Relaxed point defects in MgIrSb (F-43m)

Each is one defect in a periodic cell, named by the atoms that it adds and removes. Nearby atoms may have rearranged, and its site needn't be the most stable one. Unless it was free, the lattice is the bulk crystal's, which may come from another functional.

One interstitial H atom (HIr4Mg4Sb4), relaxed in r2SCAN with the lattice free:
13
Lattice="0.0001 -0.0001 -6.1428 6.3031 -0.0761 0.0001 0.0764 -6.3031 0.0001" pbc="T T T"
Mg 3.299 -6.316 -6.107
Mg 0.054 -3.071 -6.107
Ir 1.676 -4.694 -4.666
Ir 4.79 -1.58 -4.474
Mg 0.14 -6.23 -3.054
Sb 3.19 -6.207 -3.056
Sb 0.163 -3.18 -3.056
Mg 3.213 -3.157 -3.054
H 4.79 -1.58 -2.881
Ir 4.828 -4.732 -1.533
Ir 1.638 -1.542 -1.533
Sb 0.102 -6.268 -0.027
Sb 3.251 -3.119 -0.027
